Relaxed structures from a DFT study of Ge on N's site in AlN (P63mc)

They can include metastable forms, forms that only their symmetry keeps from distorting, and reference structures, such as a clean host or a free molecule. Many lattices were held, and may come from another functional. Learned potentials proposed many of the starting structures, and made any amorphous part.

A supercell with the defect (80 Al, 1 Ge and 79 N atoms, net moment 1 μB), relaxed in HSE06:
160
Lattice="-12.4285 0 0 6.2142 -5.3817 9.9579 -1.5536 13.4542 0" pbc="T T T"
Al -12.426 1.792 0.009
Al -9.318 1.787 0
Al -6.222 1.802 0.021
Al -3.106 1.81 0.027
Al -4.661 4.484 0.008
Al -6.213 7.162 0.01
Al -3.105 7.164 0.01
Al -7.774 9.867 0.017
Al -1.546 9.865 0.015
Al -12.425 12.558 0.011
Al -9.326 12.558 0.017
N -10.874 4.398 1.75
N -9.246 7.223 1.752
N -0.042 7.205 1.782
N -10.871 -0.904 1.905
N -7.77 -0.901 1.911
N -4.654 -0.887 1.893
N -1.559 -0.902 1.889
N -9.319 1.781 1.897
N -6.221 1.801 1.915
N -3.105 1.807 1.918
N 0.001 1.779 1.9
N -7.784 4.492 1.906
N -4.662 4.482 1.909
N -1.54 4.491 1.906
N -6.209 7.169 1.904
N -3.102 7.169 1.906
N -10.874 9.855 1.899
N -7.762 9.875 1.906
N -4.659 9.866 1.891
N -1.549 9.866 1.907
Al -10.845 6.267 2.025
Al -10.873 0.889 2.489
Al -7.769 0.893 2.493
Al -4.66 0.906 2.487
Al -1.557 0.89 2.481
Al -9.342 3.582 2.483
Al -6.226 3.597 2.498
Al -3.099 3.6 2.5
Al 0.017 3.58 2.482
Al -7.783 6.295 2.48
Al -4.658 6.278 2.485
Al -1.53 6.291 2.484
Al -9.314 8.964 2.481
Al -6.211 8.969 2.477
Al -3.106 8.969 2.48
Al 0.002 8.955 2.491
Al -10.875 11.65 2.494
Al -7.758 11.67 2.481
Al -4.663 11.659 2.479
Al -1.557 11.662 2.479
Ge 1.561 6.236 4.288
N -9.323 -1.797 4.393
N -6.185 -1.753 4.382
N -3.118 -1.798 4.384
N -0.016 -1.767 4.38
N -7.75 0.873 4.39
N -4.659 0.918 4.391
N -1.588 0.867 4.382
N 1.552 0.873 4.392
N -9.302 3.496 4.391
N -0.06 3.465 4.384
N -6.231 3.601 4.398
N -3.104 3.605 4.4
N -7.735 6.306 4.394
N -4.662 6.28 4.383
N -1.59 6.303 4.397
N -6.205 8.974 4.385
N -3.113 8.977 4.39
N -0.051 9.049 4.399
N -9.257 9.09 4.385
Al -7.762 -0.911 4.966
Al -4.648 -0.869 4.974
Al -1.572 -0.905 4.966
Al 1.552 -0.913 4.98
Al -9.301 1.729 4.98
Al -0.035 1.711 4.975
Al -6.218 1.801 4.973
Al -3.108 1.807 4.971
Al -7.804 4.494 4.98
Al -4.667 4.49 4.969
Al -1.53 4.49 4.98
Al -6.181 7.184 4.981
Al -3.144 7.184 4.982
Al -7.716 9.935 4.973
Al -4.662 9.869 4.972
Al -1.592 9.923 4.983
Al 1.556 9.866 4.988
Al 1.514 4.155 5.112
Al -9.099 7.395 5.111
Al -0.228 7.357 5.155
N -6.203 -3.583 6.873
N -3.107 -3.597 6.869
N -0.009 -3.575 6.888
N 3.107 -3.589 6.895
N -7.77 -0.908 6.862
N -4.655 -0.891 6.881
N -1.554 -0.906 6.859
N 1.551 -0.905 6.883
N -6.216 1.795 6.881
N -3.105 1.799 6.88
N -0.002 1.772 6.875
N 3.108 1.774 6.879
N -7.785 4.49 6.88
N -4.665 4.496 6.862
N -1.54 4.493 6.882
N -6.209 7.176 6.882
N -3.115 7.177 6.884
N 1.549 4.395 6.98
N -9.268 7.218 6.966
N -0.062 7.222 6.998
Al -6.219 -1.794 7.446
Al -3.096 -1.806 7.442
Al -7.772 0.88 7.449
Al -1.55 0.879 7.446
Al -6.218 3.603 7.441
Al -3.108 3.607 7.437
Al 1.551 6.269 7.393
Al -0.006 -1.786 7.478
Al 3.107 -1.79 7.473
Al -4.659 0.904 7.458
Al 1.553 0.888 7.475
Al -0.026 3.554 7.516
Al 3.126 3.556 7.511
Al -7.746 6.273 7.507
Al -4.663 6.281 7.476
Al -1.583 6.271 7.521
Al -6.212 8.97 7.471
Al -3.109 8.97 7.477
Al -0.008 9.014 7.53
Al 3.115 9.007 7.519
N -6.236 -1.81 9.329
N -3.082 -1.815 9.326
N -1.531 0.879 9.329
N 4.646 0.883 9.337
N -6.214 3.612 9.331
N -3.107 3.62 9.324
N 1.552 6.274 9.336
N -4.66 -4.486 9.369
N -1.55 -4.489 9.375
N 1.554 -4.46 9.41
N 4.656 -4.471 9.4
N -0.002 -1.791 9.378
N 3.107 -1.787 9.375
N -4.656 0.896 9.381
N 1.555 0.894 9.374
N -0.017 3.574 9.399
N 3.123 3.575 9.397
N -7.759 6.275 9.393
N -4.661 6.282 9.374
N -1.564 6.277 9.403
Al -4.658 -0.959 9.855
Al -6.254 1.82 9.871
Al -3.054 1.827 9.854
Al 1.553 4.485 9.94
Al 0.008 7.177 9.944
Al 3.098 7.17 9.943
Al -1.559 -0.899 9.956
Al 4.665 -0.897 9.957
Al -4.661 4.485 9.951
